Relaxed surfaces of Ba2NF (R-3m)

Miller indices refer to the conventional cell with roughly a = 4.0 Å, c = 20.0 Å. A slab's termination, or an adsorbate's site, needn't be the most stable one. Unless it was free, the lattice is the bulk crystal's, which may come from another functional.

A (10-14) slab (12 Ba, 6 F and 6 N atoms), relaxed in r2SCAN:
24
Lattice="3.995 0 0 0 8.0842 0 0 0 30.1836" pbc="T T F"
Ba 0 4.28 7.922
F 1.997 2.07 8.111
Ba 0 7.934 8.101
N 1.997 5.972 8.279
F 0 4.019 10.642
N 0 0.041 10.727
Ba 1.997 6.171 10.81
Ba 1.997 1.899 10.856
Ba 0 0.106 13.568
N 1.997 1.965 13.741
Ba 0 3.873 13.775
F 1.997 6.032 13.777
Ba 1.997 2.05 16.408
N 0 3.958 16.443
F 0 7.975 16.407
Ba 1.997 5.816 16.615
Ba 0 4.023 19.328
Ba 0 7.835 19.374
F 1.997 1.903 19.542
N 1.997 5.881 19.456
N 0 8.034 21.905
F 0 3.853 22.073
Ba 1.997 6.073 22.082
Ba 1.997 1.642 22.262

A (10-17) slab (28 Ba, 14 F and 14 N atoms), relaxed in r2SCAN:
56
Lattice="7.9899 0 0 -1.9975 10.4519 0 0 0 31.1829" pbc="T T F"
F -0.001 5.844 8.18
Ba 1.925 4.097 8.632
Ba 6.067 4.09 8.628
N 0.003 2.395 9.326
N 3.997 2.251 9.39
Ba 2.014 0.595 9.462
Ba 5.983 0.599 9.508
F 2.01 9.091 10.204
F 5.985 9.074 10.237
Ba -0.004 6.937 10.559
Ba 3.996 6.994 10.774
N 1.986 5.108 11.093
N 6.004 5.099 11.09
Ba 0.003 3.281 11.744
Ba 3.994 3.274 11.711
F 1.975 1.102 12.144
F 6.014 1.152 12.219
Ba 1.975 9.637 12.943
Ba 6.013 9.631 12.951
N 3.992 7.729 13.297
N 0.003 7.798 13.501
Ba 1.973 5.954 13.778
Ba 6.017 5.95 13.782
F -0.002 3.918 14.581
F 3.998 3.923 14.604
Ba 5.992 1.845 15.201
Ba 1.999 1.859 15.177
N 4.045 0.004 15.58
N 5.943 10.448 15.603
Ba -0.002 8.593 16.006
Ba 3.995 8.607 15.982
F 2 6.534 16.602
F 5.989 6.529 16.579
Ba 0.024 4.498 17.405
Ba 3.971 4.502 17.4
N 1.995 2.654 17.682
N 5.995 2.723 17.886
Ba 0.023 0.815 18.239
Ba 3.974 0.821 18.231
F 3.974 9.3 18.964
F 0.022 9.35 19.039
Ba 1.994 7.171 19.439
Ba 5.994 7.178 19.472
N 0.011 5.344 20.09
N 3.984 5.353 20.093
Ba 5.991 3.458 20.409
Ba 2.001 3.515 20.624
F 4.003 1.378 20.946
F -0.012 1.36 20.979
Ba -0.017 9.857 21.72
Ba 4.004 9.853 21.675
N 5.99 8.201 21.793
N 1.995 8.057 21.857
Ba 0.073 6.355 22.551
Ba 3.921 6.362 22.555
F 1.998 4.608 23.002

A (0001) slab (8 Ba, 4 F and 4 N atoms), relaxed in r2SCAN:
16
Lattice="3.995 0 0 0 6.9195 0 0 0 29.0777" pbc="T T F"
F 0 0.015 8.407
Ba 0 2.276 9.737
Ba 1.997 5.846 9.657
N 1.997 1.177 11.088
N 0 4.607 11.376
Ba 1.997 3.49 12.745
Ba 0 6.901 12.707
F 1.997 5.855 14.444
F 0 2.218 14.634
Ba 0 4.582 16.333
Ba 1.997 1.172 16.37
N 1.997 3.466 17.702
N 0 6.895 17.989
Ba 1.997 5.797 19.34
Ba 0 2.227 19.42
F 1.997 1.139 20.671

A (1 0 -1 10) slab (14 Ba, 7 F and 7 N atoms), relaxed in r2SCAN:
28
Lattice="3.995 0 0 0 13.3068 0 0 0 27.6128" pbc="T T F"
Ba 0 7.139 8.08
N 1.997 5.582 8.954
F 0 12.047 8.969
Ba 0 3.87 9.448
Ba 1.997 10.457 9.53
N 0 8.477 10.264
F 1.997 2.147 10.52
Ba 0 0.131 11.201
Ba 1.997 6.897 11.232
N 1.997 11.556 11.948
F 0 4.835 11.974
Ba 0 9.907 12.68
Ba 1.997 3.063 13.172
N 0 1.313 13.806
F 1.997 7.967 13.806
Ba 1.997 12.87 14.441
Ba 0 6.026 14.933
F 0 11.099 15.639
N 1.997 4.377 15.665
Ba 0 2.495 16.412
Ba 1.997 9.036 16.38
F 1.997 0.48 17.093
N 0 7.457 17.349
Ba 1.997 5.477 18.083
Ba 0 12.064 18.165
F 0 3.886 18.643
N 1.997 10.352 18.659
Ba 0 8.795 19.532
